Relaxed structures: Ir(001) on Hf-ended SrHfO3(101) (orthorhombic perovskite structure)

The metal film is strained to fit the substrate, and the learned potential PET-MAD placed it. DFT then relaxed the substrate's upper half and the film's two nearest planes, with the rest of the film rigid.

The substrate's slab alone (12 Hf, 36 O and 12 Sr atoms), relaxed in r2SCAN+rVV10:
60
Lattice="0 -8.1393 0 8.1563 0 0 0 0 29.4076" pbc="T T F"
O 6.045 -7.808 5.519
O 6.045 -4.402 5.519
O 2.281 -3.724 5.5
O 2.281 -0.348 5.5
Sr 0.369 -2.035 5.574
Sr 4.061 -2.036 5.59
Sr 4.154 -6.105 5.717
Sr 7.92 -6.105 5.688
O 1.788 -6.105 7.154
O 0.062 -3.698 7.348
O 0.062 -0.373 7.348
O 5.749 -2.035 7.35
Hf 2.1 -8.119 7.498
Hf 2.1 -4.091 7.498
Hf 6.171 -4.058 7.513
Hf 6.171 -0.013 7.513
O 4.136 -7.763 7.739
O 4.136 -4.447 7.739
O 6.572 -6.105 7.791
O 2.399 -2.035 7.832
Sr 0.141 -2.035 9.475
Sr 4.247 -2.035 9.549
O 1.866 -7.838 9.585
O 1.866 -4.372 9.586
O 6.409 -3.755 9.592
O 6.409 -0.316 9.592
Sr 4.013 -6.105 9.701
Sr 8.139 -6.105 9.743
O 5.948 -6.104 11.267
O 4.13 -3.784 11.392
O 1.767 -2.034 11.365
O 4.131 -0.284 11.392
Hf 2.083 -4.062 11.611
Hf 6.18 -4.064 11.605
Hf 2.083 -0.006 11.611
Hf 6.18 -0.004 11.605
O 0.053 -7.83 11.862
O 2.426 -6.104 11.901
O 0.053 -4.377 11.862
O 6.386 -2.034 12.01
O 5.926 -7.823 13.66
O 5.925 -4.379 13.66
O 2.294 -3.724 13.673
Sr 4.248 -2.034 13.675
O 2.293 -0.346 13.673
Sr 0.014 -6.103 13.838
Sr 0.102 -2.034 13.752
Sr 4.054 -6.103 13.876
O 2.03 -6.103 15.45
O 0.045 -4.026 15.396
O 6.149 -2.033 15.4
O 0.045 -0.04 15.395
Hf 6.145 -8.102 15.587
Hf 6.145 -4.102 15.587
Hf 2.103 -4.004 15.608
Hf 2.103 -0.063 15.608
O 4.123 -8.089 15.781
O 4.123 -4.116 15.782
O 6.286 -6.102 15.916
O 2.034 -2.033 16.039

The strained film alone (36 Ir atoms), relaxed in r2SCAN+rVV10:
36
Lattice="0 -8.1393 0 8.1563 0 0 0 0 29.4076" pbc="T T F"
Ir 1.38 -7.998 18.256
Ir 4.099 -7.998 18.256
Ir 6.818 -7.998 18.256
Ir 1.38 -5.285 18.256
Ir 4.099 -5.285 18.256
Ir 6.818 -5.285 18.256
Ir 1.38 -2.572 18.256
Ir 4.099 -2.572 18.256
Ir 6.818 -2.572 18.256
Ir 0.022 -6.642 20.069
Ir 2.741 -6.642 20.069
Ir 5.46 -6.642 20.069
Ir 0.022 -3.929 20.069
Ir 2.741 -3.929 20.069
Ir 5.46 -3.929 20.069
Ir 0.022 -1.216 20.069
Ir 2.741 -1.216 20.069
Ir 5.46 -1.216 20.069
Ir 1.382 -7.997 22
Ir 4.101 -7.997 22
Ir 6.819 -7.997 22
Ir 1.382 -5.284 22
Ir 4.101 -5.284 22
Ir 6.819 -5.284 22
Ir 1.382 -2.571 22
Ir 4.101 -2.571 22
Ir 6.819 -2.571 22
Ir 0.022 -6.641 23.918
Ir 2.741 -6.641 23.918
Ir 5.46 -6.641 23.918
Ir 0.022 -3.927 23.918
Ir 2.741 -3.927 23.918
Ir 5.46 -3.927 23.918
Ir 0.022 -1.214 23.918
Ir 2.741 -1.214 23.918
Ir 5.46 -1.214 23.918
